Relaxed surfaces of Li2Zr3Sn3N (P63/mcm)

Miller indices refer to the conventional cell with roughly a = 8.3 Å, c = 5.5 Å. A slab's termination, or an adsorbate's site, needn't be the most stable one. Unless it was free, the lattice is the bulk crystal's, which may come from another functional.

A (10-10) slab (8 Li, 4 N, 12 Sn and 12 Zr atoms), relaxed in RPBE:
36
Lattice="5.5871 0 0 0 8.4473 0 0 0 28.3526" pbc="T T F"
Sn 1.397 2.495 7.473
Sn 4.19 5.952 7.473
Li 0 0 8.001
Li 2.794 0 8.001
Zr 4.19 3.337 8.93
Zr 1.397 5.11 8.93
Sn 4.19 0.75 10.419
Sn 1.397 7.697 10.419
N 0 4.224 10.529
N 2.794 4.224 10.529
Zr 1.397 2.374 10.555
Zr 4.19 6.074 10.555
Zr 4.19 3.284 12.116
Zr 1.397 5.163 12.116
Li 0 0 12.892
Li 2.794 0 12.892
Sn 1.397 2.479 13.545
Sn 4.19 5.968 13.545
Sn 4.19 1.744 14.807
Sn 1.397 6.703 14.807
Li 0 4.224 15.46
Li 2.794 4.224 15.46
Zr 1.397 0.939 16.236
Zr 4.19 7.508 16.236
N 0 0 17.824
N 2.794 0 17.824
Zr 4.19 1.85 17.798
Zr 1.397 6.597 17.798
Sn 1.397 3.474 17.933
Sn 4.19 4.974 17.933
Zr 1.397 0.886 19.423
Zr 4.19 7.561 19.423
Li 0 4.224 20.352
Li 2.794 4.224 20.352
Sn 4.19 1.728 20.879
Sn 1.397 6.719 20.879

A (10-10) slab with H added as an adsorbate (1 H, 16 Li, 8 N, 24 Sn and 24 Zr atoms), relaxed in RPBE with the first 36 atoms held:
73
Lattice="5.5871 8.4473 0 -5.5871 8.4473 0 0 0 28.3526" pbc="T T F"
Sn 1.397 2.495 6.223
Sn -1.397 5.952 6.223
Sn 1.397 10.943 6.223
Sn -1.397 14.399 6.223
Li 0 0 6.751
Li -2.794 8.447 6.751
Li 0 8.447 6.751
Li 2.794 8.447 6.751
Zr -1.397 3.337 7.68
Zr 1.397 5.11 7.68
Zr -1.397 11.784 7.68
Zr 1.397 13.557 7.68
Sn -4.19 7.697 9.169
Sn 1.397 7.697 9.169
Sn -1.397 9.197 9.169
Sn 4.19 9.197 9.169
Zr 1.397 2.374 9.305
N -2.794 4.224 9.279
N 0 4.224 9.279
N 2.794 4.224 9.279
Zr -1.397 6.074 9.305
Zr 1.397 10.821 9.305
N 0 12.671 9.279
Zr -1.397 14.521 9.305
Zr -1.397 3.284 10.866
Zr 1.397 5.163 10.866
Zr -1.397 11.732 10.866
Zr 1.397 13.61 10.866
Li 0 0 11.642
Li -2.794 8.447 11.642
Li 0 8.447 11.642
Li 2.794 8.447 11.642
Sn 1.397 2.479 12.295
Sn -1.397 5.968 12.295
Sn 1.397 10.927 12.295
Sn -1.397 14.415 12.295
Sn -4.195 6.697 13.558
Sn 1.402 6.699 13.554
Sn -1.403 10.196 13.555
Sn 4.195 10.197 13.558
Li -2.794 4.224 14.208
Li 0.008 4.22 14.201
Li 2.793 4.224 14.213
Li -0.009 12.674 14.201
Zr -1.398 7.511 14.98
Zr 4.192 7.509 15
Zr -4.195 9.385 15
Zr 1.395 9.384 14.98
Zr -4.186 6.591 16.536
Zr 1.398 6.597 16.546
Zr -1.4 10.297 16.547
Zr 4.184 10.302 16.536
N -2.801 8.45 16.572
N -0.001 8.447 16.564
N 2.799 8.443 16.572
N 5.586 8.446 16.602
Sn 1.406 3.466 16.698
Sn -1.379 4.973 16.66
Sn 1.378 11.92 16.66
Sn -1.408 13.428 16.696
Zr -1.401 7.565 18.164
Zr 4.215 7.58 18.194
Zr -4.215 9.313 18.194
Zr 1.4 9.328 18.164
Li 2.793 12.67 18.992
Li -0.013 4.201 19.104
Li 2.793 4.224 19.125
Li 0.012 12.692 19.103
H -0.008 0.013 19.491
Sn -4.027 6.635 19.622
Sn 1.373 6.702 19.621
Sn -1.375 10.191 19.621
Sn 4.026 10.259 19.622

A (10-10) slab with H added as an adsorbate (1 H, 16 Li, 8 N, 24 Sn and 24 Zr atoms), relaxed in RPBE with the first 36 atoms held:
73
Lattice="5.5871 8.4473 0 -5.5871 8.4473 0 0 0 28.3526" pbc="T T F"
Sn 1.397 2.495 6.223
Sn -1.397 5.952 6.223
Sn 1.397 10.943 6.223
Sn -1.397 14.399 6.223
Li 0 0 6.751
Li -2.794 8.447 6.751
Li 0 8.447 6.751
Li 2.794 8.447 6.751
Zr -1.397 3.337 7.68
Zr 1.397 5.11 7.68
Zr -1.397 11.784 7.68
Zr 1.397 13.557 7.68
Sn -4.19 7.697 9.169
Sn 1.397 7.697 9.169
Sn -1.397 9.197 9.169
Sn 4.19 9.197 9.169
Zr 1.397 2.374 9.305
N -2.794 4.224 9.279
N 0 4.224 9.279
N 2.794 4.224 9.279
Zr -1.397 6.074 9.305
Zr 1.397 10.821 9.305
N 0 12.671 9.279
Zr -1.397 14.521 9.305
Zr -1.397 3.284 10.866
Zr 1.397 5.163 10.866
Zr -1.397 11.732 10.866
Zr 1.397 13.61 10.866
Li 0 0 11.642
Li -2.794 8.447 11.642
Li 0 8.447 11.642
Li 2.794 8.447 11.642
Sn 1.397 2.479 12.295
Sn -1.397 5.968 12.295
Sn 1.397 10.927 12.295
Sn -1.397 14.415 12.295
Sn 4.19 10.168 13.525
Sn -4.187 6.711 13.551
Sn 1.394 6.711 13.551
Sn -1.397 10.213 13.58
Li 0.012 4.199 14.15
Li 2.781 12.646 14.15
Li 2.796 4.242 14.213
Li -0.003 12.69 14.213
Zr 4.19 7.488 14.985
Zr -1.397 7.559 14.97
Zr -4.192 9.388 14.985
Zr 1.398 9.388 14.985
N -0.002 0.017 16.546
Sn -1.397 4.967 16.513
N 2.795 8.465 16.546
Zr 4.19 10.317 16.5
Zr -4.178 6.593 16.564
Zr 1.384 6.593 16.564
N -2.801 8.423 16.588
N 0.008 8.423 16.588
Zr -1.397 10.269 16.616
Sn 1.387 3.481 16.685
Sn 1.407 11.928 16.685
Sn -1.397 13.427 16.732
Zr 4.19 7.624 18.141
Zr -1.397 7.423 18.213
Zr -4.174 9.326 18.167
Zr 1.38 9.326 18.167
Li -2.71 4.499 19.094
Li -0.083 4.499 19.094
Li -2.819 12.602 19.148
Li 0.025 12.602 19.148
H -1.397 5.813 19.456
Sn -4.358 6.756 19.646
Sn 1.565 6.756 19.646
Sn 4.19 10.281 19.564
Sn -1.397 10.08 19.673

A (10-10) slab with H added as an adsorbate (1 H, 16 Li, 8 N, 24 Sn and 24 Zr atoms), relaxed in RPBE with the first 36 atoms held:
73
Lattice="5.5871 8.4473 0 -5.5871 8.4473 0 0 0 28.3526" pbc="T T F"
Sn 1.397 2.495 6.223
Sn -1.397 5.952 6.223
Sn 1.397 10.943 6.223
Sn -1.397 14.399 6.223
Li 0 0 6.751
Li -2.794 8.447 6.751
Li 0 8.447 6.751
Li 2.794 8.447 6.751
Zr -1.397 3.337 7.68
Zr 1.397 5.11 7.68
Zr -1.397 11.784 7.68
Zr 1.397 13.557 7.68
Sn -4.19 7.697 9.169
Sn 1.397 7.697 9.169
Sn -1.397 9.197 9.169
Sn 4.19 9.197 9.169
Zr 1.397 2.374 9.305
N -2.794 4.224 9.279
N 0 4.224 9.279
N 2.794 4.224 9.279
Zr -1.397 6.074 9.305
Zr 1.397 10.821 9.305
N 0 12.671 9.279
Zr -1.397 14.521 9.305
Zr -1.397 3.284 10.866
Zr 1.397 5.163 10.866
Zr -1.397 11.732 10.866
Zr 1.397 13.61 10.866
Li 0 0 11.642
Li -2.794 8.447 11.642
Li 0 8.447 11.642
Li 2.794 8.447 11.642
Sn 1.397 2.479 12.295
Sn -1.397 5.968 12.295
Sn 1.397 10.927 12.295
Sn -1.397 14.415 12.295
Sn -4.182 6.711 13.542
Sn 1.388 6.711 13.542
Sn 4.19 10.182 13.541
Sn -1.397 10.211 13.597
Li 0 4.22 14.192
Li 2.788 4.24 14.178
Li 0.006 12.687 14.178
Li 2.793 12.668 14.192
Zr -1.397 7.528 14.976
Zr 4.19 7.496 14.967
Zr -4.178 9.377 14.984
Zr 1.384 9.377 14.984
Zr -4.187 6.581 16.538
Zr 1.394 6.581 16.538
N 2.794 8.434 16.55
Zr 4.19 10.292 16.513
N -0.001 16.881 16.55
Sn 1.384 3.47 16.645
N -2.793 8.445 16.582
N -0.001 8.445 16.582
Sn 1.409 11.917 16.645
Sn -1.397 13.421 16.623
Sn -1.397 4.965 16.683
Zr -1.397 10.299 16.661
Zr 4.19 7.54 18.145
Zr -1.397 7.502 18.157
Zr -4.239 9.322 18.15
Zr 1.445 9.322 18.15
Li 2.798 4.273 19.006
Li -0.004 12.72 19.006
Li 0.008 4.219 19.086
Li 2.786 12.666 19.086
Sn -4.17 6.733 19.619
Sn 1.376 6.733 19.619
Sn -1.397 10.207 19.627
Sn 4.19 10.169 19.597
H -1.397 9.88 21.332
